Relaxed point defects in TeCa2As2Zn2 (R-3m)

Each is one defect in a periodic cell, named by the atoms that it adds and removes. Nearby atoms may have rearranged, and its site needn't be the most stable one. Unless it was free, the lattice is the bulk crystal's, which may come from another functional.

One interstitial H atom (As14Ca14HTe7Zn14, charge +1), loosely relaxed in r2SCAN:
50
Lattice="8.4673 7.3329 0 -2.1168 10.9994 0 0 4.8886 10.769" pbc="T T T"
Te 2.154 3.663 0.014
Te 4.229 7.34 0.009
Te 2.114 10.985 0.013
Te 6.348 18.354 0.065
Ca 0.006 2.533 1.907
Ca 2.121 6.121 1.925
Ca 0.055 9.744 1.906
Ca 4.25 9.79 1.931
Ca 2.137 13.44 1.933
Ca 6.349 13.456 1.935
Ca 4.184 17.086 1.903
As 0.012 4.923 3.728
As 2.156 8.562 3.723
As 0.026 12.24 3.749
As 4.256 12.231 3.737
As 2.125 15.883 3.722
As 6.371 8.568 3.764
As 6.372 15.9 3.762
Zn 6.381 18.361 3.965
Zn 4.244 7.319 4.479
Zn 0.055 7.367 4.484
Zn 2.16 10.993 4.484
Zn 6.382 11.053 4.487
Zn -0.001 14.723 4.48
Zn 4.228 14.685 4.488
Zn -0.024 4.863 6.308
Zn 2.095 8.535 6.305
Zn 6.275 8.563 6.32
Zn 0.021 12.222 6.301
Zn 4.21 12.201 6.32
Zn 6.333 15.803 6.322
Zn 2.099 15.861 6.305
As 6.324 18.319 6.964
As -0.011 7.312 7.063
As 4.202 7.318 7.058
As 2.099 10.984 7.058
As 6.33 10.995 7.065
As 4.211 14.648 7.063
As -0.019 14.66 7.057
H 6.359 18.318 8.544
Ca 2.109 13.428 8.848
Ca 2.111 6.098 8.865
Ca 0.069 9.721 8.868
Ca 4.235 9.775 8.85
Ca 6.347 13.434 8.866
Ca 4.164 17.069 8.858
Ca 6.346 20.858 8.879
Te -0.014 12.206 10.752
Te 6.345 15.905 10.756
Te 4.244 19.544 10.755

One interstitial H atom (As14Ca14HTe7Zn14, charge -1), loosely relaxed in r2SCAN:
50
Lattice="8.4673 7.3329 0 -2.1168 10.9994 0 0 4.8886 10.769" pbc="T T T"
Te 2.086 3.673 0.019
Te -0.019 7.31 0.016
Te 4.26 7.336 0.016
Te 8.463 7.336 0.014
Te 2.136 10.984 0.027
Te 4.236 14.631 0.016
Ca -0.188 2.553 1.924
Ca 2.14 6.141 1.937
Ca 0.001 9.772 1.931
Ca 4.435 9.889 1.932
Ca 6.352 13.223 1.92
Ca 2.086 13.446 1.94
Ca 4.258 17.071 1.939
H 6.369 11.008 2.51
As 2.174 8.607 3.701
As -0.04 12.23 3.702
As 6.399 15.824 3.718
As 2.129 15.899 3.721
As 0.144 4.938 3.787
As 6.372 8.425 3.768
As 4.139 12.292 3.774
Zn 6.382 11.016 4.25
Zn 2.077 11.048 4.45
Zn 4.236 7.331 4.467
Zn 0.084 7.358 4.461
Zn 0.051 14.664 4.487
Zn 4.237 14.7 4.473
Zn 6.374 18.271 4.464
Zn -0.003 4.856 6.318
Zn 2.097 8.538 6.275
Zn 6.329 8.52 6.307
Zn -0.02 12.202 6.279
Zn 4.209 12.202 6.31
Zn 2.093 15.859 6.305
Zn 6.343 15.851 6.3
As 6.332 10.968 6.982
As 6.342 18.325 7.047
As -0.001 7.32 7.05
As 4.192 7.322 7.061
As 2.101 10.989 7.053
As -0.002 14.64 7.088
As 4.21 14.657 7.051
Ca 0.028 9.786 8.795
Ca 6.352 13.362 8.775
Ca 4.192 17.118 8.79
Ca 2.115 6.1 8.872
Ca 4.238 9.769 8.859
Ca 2.12 13.423 8.871
Ca 6.33 20.761 8.85
Te 6.354 15.861 10.467
